Relaxed point defects in CuLa3SiS7 (P63)

Each is one defect in a periodic cell, named by the atoms that it adds and removes. Nearby atoms may have rearranged, and its site needn't be the most stable one. Unless it was free, the lattice is the bulk crystal's, which may come from another functional.

Cu in place of one S atom (Cu5La12S27Si4, charge +2, atomic moments summing to 0.5 μB), loosely relaxed in r2SCAN+rVV10:
48
Lattice="10.3086 0 0 5.1543 8.9275 0 0 0 11.6408" pbc="T T T"
S 4.85 1.049 1.446
S 3.636 4.244 1.448
S 7.033 3.717 1.517
S 10.246 5.961 1.486
Si 5.162 3.004 2.259
La 9.79 3.179 2.707
La 12.984 6.885 2.668
La 8.173 7.882 2.673
S 8.197 0.793 2.822
S 1.711 1.458 2.804
S 5.565 6.726 2.84
Cu 10.297 0.006 2.895
S 11.989 4.677 4.341
S 10.58 7.821 4.325
S 5.137 2.986 4.366
Si 10.455 5.88 5.116
La 7.218 1.131 5.629
La 2.515 2.04 5.65
S 9.89 2.276 5.678
La 5.524 5.763 5.655
S 7.26 8.094 5.668
S 13.679 7.536 5.755
Cu 5.155 8.915 5.756
Cu 8.856 4.315 5.893
S 7.034 3.772 7.239
S 10.172 5.828 7.218
S 4.845 1.029 7.256
S 3.587 4.214 7.315
Si 5.144 2.978 8.06
S 8.174 0.792 8.619
S 1.714 1.423 8.608
S 5.509 6.723 8.628
La 12.968 6.875 8.621
La 8.163 7.787 8.56
Cu 10.279 0.001 8.678
La 9.782 3.13 8.73
S 5.234 2.993 10.148
S 11.838 4.719 10.25
S 8.444 5.246 10.181
S 10.602 7.896 10.165
Si 10.273 5.958 11.011
La 2.526 2.085 11.446
La 7.269 1.129 11.47
La 5.732 5.747 11.484
S 13.758 7.499 11.533
S 7.289 8.173 11.522
S 9.943 2.196 11.585
Cu 5.183 8.922 11.612

Cu in place of one S atom (Cu5La12S27Si4, charge -2, atomic moments summing to 0.4 μB), relaxed in r2SCAN+rVV10:
48
Lattice="10.3086 0 0 5.1543 8.9275 0 0 0 11.6408" pbc="T T T"
S 4.781 1.008 1.415
S 6.995 3.644 1.434
S 3.64 4.231 1.448
Cu 10.16 5.785 1.628
Si 5.149 2.944 2.224
La 12.904 6.787 2.654
S 8.121 0.695 2.779
S 1.67 1.428 2.831
S 5.505 6.689 2.81
La 8.163 7.777 2.785
La 9.666 3.152 2.855
Cu 15.408 8.896 2.854
S 5.156 2.942 4.326
S 10.626 7.853 4.28
S 11.822 4.66 4.387
S 8.384 5.22 4.473
Si 10.276 5.921 5.13
La 7.26 1.091 5.634
La 2.443 2.098 5.656
La 5.726 5.736 5.657
S 13.742 7.461 5.685
S 7.274 8.173 5.716
S 9.896 2.193 5.774
Cu 5.153 8.912 5.79
S 4.812 1.043 7.199
S 10.318 5.969 7.236
S 7.001 3.665 7.27
S 3.633 4.234 7.263
Si 5.153 2.969 8.062
La 13.019 6.856 8.527
S 8.238 0.782 8.609
S 1.739 1.482 8.646
La 9.752 3.248 8.65
S 5.588 6.73 8.626
La 8.238 7.813 8.566
Cu 0.038 0.019 8.682
S 10.726 8.035 9.952
S 11.896 4.731 10.143
S 5.157 2.963 10.157
S 8.584 5.365 10.277
Si 10.507 6.167 11.091
La 7.249 1.063 11.473
La 2.421 2.142 11.506
S 9.873 2.222 11.543
La 5.818 5.755 11.484
S 13.791 7.447 11.489
S 7.285 8.211 11.531
Cu 10.316 0.021 11.568

Cu in place of one La atom (Cu5La11S28Si4, charge -2), loosely relaxed in r2SCAN+rVV10:
48
Lattice="10.3086 0 0 5.1543 8.9275 0 0 0 11.6408" pbc="T T T"
S 4.776 1.055 1.414
S 6.983 3.661 1.4
S 3.577 4.255 1.442
S 10.355 6.147 1.423
Si 5.146 3.013 2.185
Cu 5.18 8.803 2.636
La 8.217 7.789 2.741
S 8.21 0.787 2.782
S 1.691 1.469 2.81
S 5.562 6.652 2.772
La 12.948 6.857 2.755
Cu 9.961 1.967 3.695
S 5.149 3.011 4.3
S 8.476 5.206 4.271
S 11.92 4.769 4.44
S 10.621 7.902 4.364
Si 10.276 5.906 5.117
La 7.292 1.19 5.55
La 2.465 2.151 5.58
La 5.777 5.769 5.606
S 13.786 7.538 5.713
S 7.281 8.207 5.71
Cu 0.029 0.045 5.844
S 9.934 2.261 5.871
S 4.838 1.072 7.18
S 10.257 5.968 7.241
S 7.002 3.706 7.265
S 3.638 4.269 7.254
Si 5.145 2.997 8.05
La 12.969 6.888 8.512
La 8.194 7.861 8.536
S 8.157 0.782 8.604
S 1.73 1.489 8.644
S 5.547 6.758 8.623
Cu 10.291 0.045 8.699
La 9.726 3.208 8.653
S 5.119 2.971 10.145
S 10.636 7.969 10.073
S 11.823 4.762 10.2
S 8.467 5.332 10.2
Si 10.316 6.059 10.996
S 9.852 2.186 11.446
La 7.245 1.139 11.483
La 2.345 2.128 11.537
La 5.713 5.73 11.484
S 13.722 7.464 11.513
S 7.239 8.186 11.525
Cu 15.426 8.921 11.51

Cu in place of one La atom (Cu5La11S28Si4, charge -1, atomic moments summing to 0.8 μB), loosely relaxed in r2SCAN+rVV10:
48
Lattice="10.3086 0 0 5.1543 8.9275 0 0 0 11.6408" pbc="T T T"
S 4.763 1.054 1.447
S 6.98 3.668 1.423
S 10.345 6.08 1.429
S 3.582 4.264 1.454
Si 5.142 3.018 2.205
Cu 5.187 8.87 2.586
La 12.921 6.822 2.749
La 8.264 7.737 2.746
S 8.232 0.779 2.774
S 1.663 1.498 2.817
S 5.549 6.705 2.765
Cu 9.933 2.037 3.635
S 5.157 3.004 4.321
S 8.476 5.193 4.27
S 11.915 4.738 4.439
S 10.633 7.893 4.37
Si 10.278 5.891 5.121
La 7.27 1.171 5.612
La 2.494 2.148 5.636
La 5.775 5.768 5.631
S 13.786 7.53 5.707
S 7.288 8.203 5.697
Cu 0.029 0.045 5.828
S 9.933 2.253 5.831
S 4.837 1.072 7.217
S 10.255 5.963 7.241
S 7.011 3.705 7.273
S 3.643 4.274 7.269
Si 5.154 3.01 8.065
La 12.966 6.875 8.521
La 8.2 7.852 8.541
S 8.162 0.784 8.59
S 1.722 1.489 8.623
La 9.732 3.225 8.637
S 5.549 6.757 8.615
Cu 10.29 0.04 8.657
S 10.632 7.965 10.09
S 5.12 2.976 10.159
S 11.825 4.754 10.192
S 8.463 5.329 10.201
Si 10.318 6.045 10.997
S 9.851 2.19 11.433
Cu 10.276 0.003 11.463
La 7.231 1.151 11.478
La 2.357 2.143 11.516
La 5.703 5.731 11.474
S 13.723 7.481 11.515
S 7.245 8.193 11.537

Cu in place of one Si atom (Cu5La12S28Si3, charge -3), relaxed in r2SCAN+rVV10:
48
Lattice="10.3086 0 0 5.1543 8.9275 0 0 0 11.6408" pbc="T T T"
S 4.837 1.032 1.367
S 6.992 3.676 1.378
S 3.62 4.221 1.402
S 10.305 5.951 1.457
Si 5.154 2.973 2.185
S 8.219 0.844 2.787
S 1.755 1.375 2.804
S 5.463 6.728 2.809
Cu 10.29 0.011 2.871
La 9.829 3.307 2.909
La 12.846 6.853 2.891
La 8.27 7.674 2.888
S 5.158 2.965 4.287
S 12.009 4.591 4.33
S 8.261 5.157 4.305
S 10.638 8.102 4.292
Cu 10.287 5.956 5.052
La 7.228 1.12 5.553
La 2.502 2.105 5.565
La 5.726 5.705 5.568
S 9.934 2.196 5.749
S 7.264 8.144 5.747
S 13.744 7.5 5.757
Cu 5.167 8.921 5.802
S 4.836 1.03 7.233
S 6.999 3.676 7.24
S 3.622 4.221 7.279
S 10.305 5.943 7.361
Si 5.159 2.972 8.052
La 9.821 3.272 8.525
La 12.87 6.859 8.516
La 8.247 7.685 8.503
S 8.19 0.795 8.635
S 1.737 1.423 8.645
S 5.515 6.715 8.65
Cu 10.295 0.005 8.719
S 5.17 2.965 10.148
S 8.451 5.214 10.237
S 10.601 7.919 10.219
S 11.869 4.707 10.26
Si 10.304 5.951 10.995
La 7.3 1.136 11.468
La 2.479 2.028 11.481
La 5.681 5.768 11.491
S 9.946 2.215 11.577
S 13.723 7.496 11.576
S 7.275 8.126 11.569
Cu 5.166 8.921 11.631

Cu in place of one Si atom (Cu5La12S28Si3, charge -2, atomic moments summing to 0.8 μB), loosely relaxed in r2SCAN+rVV10:
48
Lattice="10.3086 0 0 5.1543 8.9275 0 0 0 11.6408" pbc="T T T"
S 4.832 1.035 1.374
S 6.993 3.677 1.396
S 3.609 4.229 1.434
S 10.306 5.951 1.455
Si 5.15 2.974 2.204
S 8.206 0.826 2.791
S 1.734 1.413 2.815
S 5.478 6.738 2.811
Cu 10.29 0.019 2.871
La 9.788 3.263 2.874
La 12.891 6.867 2.855
La 8.243 7.721 2.851
S 5.156 2.962 4.305
S 8.285 5.183 4.305
S 10.624 8.109 4.29
S 11.981 4.625 4.378
Cu 10.3 5.979 5.062
La 7.239 1.116 5.577
La 2.5 2.086 5.596
La 5.722 5.704 5.586
S 9.932 2.196 5.742
S 13.746 7.492 5.743
S 7.266 8.141 5.74
Cu 5.166 8.919 5.799
S 4.84 1.023 7.243
S 7.005 3.67 7.248
S 3.624 4.215 7.283
S 10.341 5.911 7.3
Si 5.163 2.969 8.059
La 9.799 3.223 8.539
La 12.923 6.848 8.524
La 8.226 7.723 8.505
S 8.195 0.777 8.637
S 1.735 1.42 8.65
S 5.529 6.708 8.655
Cu 15.456 8.922 8.72
S 5.166 2.966 10.156
S 11.861 4.702 10.238
S 8.459 5.227 10.203
S 10.609 7.9 10.181
Si 10.306 5.946 10.991
La 7.288 1.133 11.463
La 2.477 2.041 11.485
La 5.684 5.764 11.495
S 9.934 2.212 11.571
S 13.725 7.493 11.572
S 7.273 8.135 11.565
Cu 5.163 8.922 11.63

Si in place of one S atom (Cu4La12S27Si5, charge -2), loosely relaxed in r2SCAN+rVV10:
48
Lattice="10.3086 0 0 5.1543 8.9275 0 0 0 11.6408" pbc="T T T"
S 4.795 1.043 1.421
S 7.016 3.644 1.423
S 3.655 4.261 1.447
Si 10.318 5.953 1.572
Si 5.162 2.98 2.219
La 8.262 7.768 2.735
S 8.157 0.751 2.789
S 1.702 1.469 2.809
La 9.74 3.255 2.755
S 5.569 6.733 2.827
La 12.93 6.808 2.754
Cu 10.285 0.014 2.859
S 5.166 2.974 4.326
S 10.63 7.916 4.437
S 11.85 4.684 4.474
S 8.438 5.244 4.451
Si 10.303 5.95 5.199
La 7.264 1.098 5.623
La 2.465 2.083 5.638
La 5.733 5.753 5.649
S 9.908 2.192 5.746
S 13.761 7.474 5.748
S 7.282 8.17 5.739
Cu 5.17 8.92 5.802
S 4.821 1.041 7.223
S 6.995 3.652 7.239
S 3.64 4.231 7.263
S 10.301 5.951 7.287
Si 5.154 2.971 8.068
S 8.174 0.755 8.615
S 1.71 1.459 8.632
La 9.725 3.185 8.583
S 5.559 6.723 8.635
La 12.986 6.831 8.572
La 8.216 7.824 8.564
Cu 10.295 0.006 8.691
S 11.82 4.667 10.081
S 8.437 5.281 10.066
S 10.658 7.897 10.056
S 5.158 2.966 10.162
Si 10.301 5.948 11.025
La 7.225 1.017 11.486
La 2.42 2.151 11.502
S 9.856 2.19 11.511
La 5.807 5.761 11.5
S 13.788 7.44 11.518
S 7.294 8.216 11.507
Cu 5.167 8.925 11.549

Si in place of one La atom (Cu4La11S28Si5, charge +1), loosely relaxed in r2SCAN+rVV10:
48
Lattice="10.3086 0 0 5.1543 8.9275 0 0 0 11.6408" pbc="T T T"
S 6.919 3.713 1.408
S 3.547 4.297 1.438
S 10.397 6.125 1.384
S 4.679 1.078 1.488
Si 5.095 3.051 2.213
La 8.266 7.652 2.596
La 12.977 6.842 2.682
S 5.559 6.75 2.799
Cu 0.043 0 2.889
S 1.322 1.896 2.872
S 8.343 1.173 2.975
Si 9.783 2.595 3.72
S 8.934 4.644 4.02
S 5.154 2.96 4.333
S 10.631 7.728 4.303
S 12.294 4.724 4.497
Si 10.564 5.721 5.088
La 5.566 5.681 5.626
S 7.368 8.029 5.579
La 7.181 1.113 5.725
La 2.608 2.053 5.686
S 13.759 7.56 5.717
S 9.999 2.103 5.808
Cu 5.286 8.825 5.781
S 10.251 5.845 7.161
S 4.825 1.024 7.281
S 6.999 3.707 7.251
S 3.607 4.213 7.334
Si 5.161 2.991 8.092
La 12.93 6.878 8.538
La 8.163 7.787 8.5
Cu 10.268 0.024 8.648
S 8.153 0.794 8.579
S 1.687 1.456 8.561
S 5.494 6.74 8.598
La 9.707 3.232 8.67
S 10.593 7.975 10.041
S 5.113 2.983 10.178
S 11.814 4.765 10.17
S 8.432 5.339 10.2
Si 10.301 6.06 10.951
La 7.187 1.216 11.423
La 2.322 2.182 11.446
S 9.811 2.237 11.424
La 5.642 5.759 11.447
Cu 10.243 0.061 11.533
S 13.681 7.565 11.573
S 7.196 8.231 11.567

Si in place of one Cu atom (Cu3La12S28Si5, charge +3), relaxed in r2SCAN+rVV10:
48
Lattice="10.3086 0 0 5.1543 8.9275 0 0 0 11.6408" pbc="T T T"
Si 5.154 8.926 0.688
S 4.813 1.023 1.406
S 7.022 3.651 1.426
S 3.634 4.249 1.455
S 10.302 5.954 1.457
Si 5.159 2.97 2.242
S 8.189 0.764 2.76
S 1.735 1.47 2.766
La 9.746 3.24 2.809
S 5.555 6.715 2.758
La 12.943 6.814 2.806
La 8.256 7.794 2.799
Cu 0.011 0.011 3.001
S 5.165 2.965 4.328
S 11.838 4.69 4.397
S 8.449 5.261 4.372
S 10.641 7.909 4.361
Si 10.306 5.955 5.166
La 7.247 1.131 5.627
La 2.508 2.086 5.635
La 5.708 5.717 5.636
S 9.921 2.192 5.674
S 13.757 7.488 5.679
S 7.275 8.159 5.67
Cu 5.175 8.92 5.749
S 4.838 1.017 7.23
S 7.013 3.683 7.24
S 3.615 4.233 7.264
S 10.304 5.961 7.263
Si 5.158 2.975 7.998
La 8.203 7.786 8.45
La 9.773 3.204 8.457
La 12.966 6.862 8.455
Cu 10.301 0.008 8.612
S 8.201 0.784 8.632
S 1.723 1.437 8.632
S 5.534 6.731 8.632
S 5.163 2.971 10.113
S 11.852 4.716 10.215
S 8.463 5.24 10.19
S 10.607 7.905 10.185
Si 10.304 5.956 11.001
La 7.128 1.187 11.376
La 2.615 2.169 11.387
La 5.729 5.58 11.39
S 9.979 1.995 11.63
S 13.899 7.638 11.639
S 7.049 8.221 11.64

Si in place of one Cu atom (Cu3La12S28Si5, charge +2, atomic moments summing to 0.7 μB), loosely relaxed in r2SCAN+rVV10:
48
Lattice="10.3086 0 0 5.1543 8.9275 0 0 0 11.6408" pbc="T T T"
Si 5.159 8.926 0.646
S 4.807 1.029 1.398
S 7.018 3.645 1.416
S 3.641 4.254 1.444
S 10.304 5.953 1.458
Si 5.158 2.972 2.243
S 8.153 0.781 2.806
S 1.754 1.483 2.819
La 9.752 3.205 2.805
S 5.557 6.682 2.819
La 12.966 6.843 2.795
La 8.222 7.801 2.787
Cu 10.307 0.007 2.951
S 5.163 2.965 4.331
S 11.843 4.702 4.389
S 8.459 5.254 4.363
S 10.63 7.905 4.354
Si 10.307 5.956 5.169
La 7.256 1.125 5.626
La 2.499 2.08 5.644
La 5.717 5.727 5.646
S 9.923 2.201 5.697
S 13.755 7.483 5.697
S 7.287 8.156 5.688
Cu 5.177 8.921 5.741
S 4.838 1.02 7.237
S 7.014 3.68 7.245
S 3.617 4.234 7.272
S 10.305 5.958 7.268
Si 5.159 2.976 8.006
La 9.769 3.186 8.486
La 12.977 6.866 8.48
La 8.192 7.793 8.471
Cu 10.3 0.009 8.614
S 8.191 0.781 8.621
S 1.724 1.442 8.632
S 5.536 6.727 8.634
S 5.163 2.974 10.123
S 11.846 4.714 10.211
S 8.464 5.245 10.186
S 10.612 7.902 10.178
Si 10.305 5.957 11.005
La 7.149 1.168 11.382
La 2.586 2.163 11.398
La 5.74 5.61 11.404
S 9.962 2.045 11.568
S 13.869 7.599 11.571
S 7.106 8.214 11.57
